Relaxed surfaces of CrSb (P63/mmc)

Miller indices refer to the conventional cell with roughly a = 4.1 Å, c = 5.8 Å. A slab's termination, or an adsorbate's site, needn't be the most stable one. Unless it was free, the lattice is the bulk crystal's, which may come from another functional.

A (10-12) slab (10 Cr and 10 Sb atoms, net moment 0.7 μB), relaxed in r2SCAN:
20
Lattice="4.1715 0 0 0 9.1055 0 0 0 23.8069" pbc="T T F"
Sb 2.086 8.985 7.141
Cr 0 1.627 7.514
Cr 2.086 6.252 7.587
Sb 2.086 3.528 7.787
Sb 0 6.106 9.341
Cr 0 3.352 9.653
Cr 2.086 7.929 9.722
Sb 0 0.583 10.045
Sb 2.086 3.252 11.513
Cr 2.086 0.506 11.903
Cr 0 5.058 11.903
Sb 2.086 6.865 12.294
Sb 0 0.428 13.762
Cr 2.086 2.187 14.085
Cr 0 6.764 14.154
Sb 0 4.011 14.465
Sb 2.086 6.589 16.02
Cr 2.086 3.865 16.22
Cr 0 8.49 16.293
Sb 2.086 1.132 16.666

A (11-24) slab (20 Cr and 20 Sb atoms), relaxed in r2SCAN:
40
Lattice="7.2252 0 0 0 10.0156 0 0 0 24.6658" pbc="T T F"
Sb 1.136 4.019 7.127
Sb 6.09 9.027 7.127
Cr 7.124 1.53 7.225
Cr 0.101 6.538 7.225
Sb 4.719 2.367 8.241
Sb 2.507 7.375 8.241
Cr 3.495 4.792 8.303
Cr 3.73 9.799 8.303
Sb 1.252 0.516 9.379
Sb 5.973 5.524 9.379
Cr 7.19 3.036 9.456
Cr 0.035 8.044 9.456
Cr 3.649 1.343 10.585
Sb 2.379 3.805 10.642
Cr 3.576 6.351 10.585
Sb 4.846 8.813 10.642
Cr 7.191 4.62 11.725
Cr 0.034 9.627 11.725
Sb 6.044 2.096 11.785
Sb 1.182 7.104 11.785
Sb 2.431 0.356 12.881
Cr 3.647 2.84 12.941
Sb 4.794 5.364 12.881
Cr 3.578 7.848 12.941
Sb 1.234 3.655 14.024
Sb 5.991 8.662 14.024
Cr 0.036 1.109 14.081
Cr 7.189 6.117 14.081
Cr 3.648 4.424 15.21
Cr 3.577 9.431 15.21
Sb 4.865 1.936 15.287
Sb 2.36 6.944 15.287
Sb 1.106 0.085 16.425
Cr 0.117 2.668 16.363
Sb 6.119 5.093 16.424
Cr 7.108 7.676 16.362
Cr 3.511 0.922 17.441
Cr 3.714 5.93 17.441
Sb 2.477 3.441 17.539
Sb 4.748 8.449 17.539

A (10-11) slab (16 Cr and 16 Sb atoms, net moment 0.7 μB), relaxed in r2SCAN:
32
Lattice="6.9359 0 0 -2.5089 7.9568 0 0 0 26.3851" pbc="T T F"
Cr 4.252 7.916 7.401
Sb 3.205 3.175 8.439
Sb 1.887 7.175 8.395
Cr 2.063 0.652 8.748
Cr 0.9 4.648 8.718
Sb -1.463 5.939 8.808
Sb -0.267 2.251 8.852
Cr 3.118 5.359 10.139
Cr 4.368 1.372 10.153
Sb 2.043 0.65 11.48
Sb 0.812 4.623 11.487
Cr -1.558 6.059 11.628
Cr -0.316 2.095 11.662
Sb 4.256 3.53 11.923
Sb 3.022 7.511 11.915
Cr 1.916 2.79 13.2
Cr 0.666 6.772 13.185
Sb -0.44 2.051 14.47
Sb -1.674 6.032 14.462
Cr 2.898 7.467 14.723
Cr 4.14 3.503 14.757
Sb 3.048 0.955 14.905
Sb 1.77 4.939 14.898
Cr 0.722 0.233 16.233
Cr -0.536 4.203 16.246
Sb 2.849 7.311 17.533
Cr 3.028 0.953 17.637
Sb 4.045 3.623 17.577
Cr 1.682 4.914 17.667
Sb -0.623 6.387 17.946
Sb 0.695 2.387 17.991
Cr 5.266 1.646 18.984
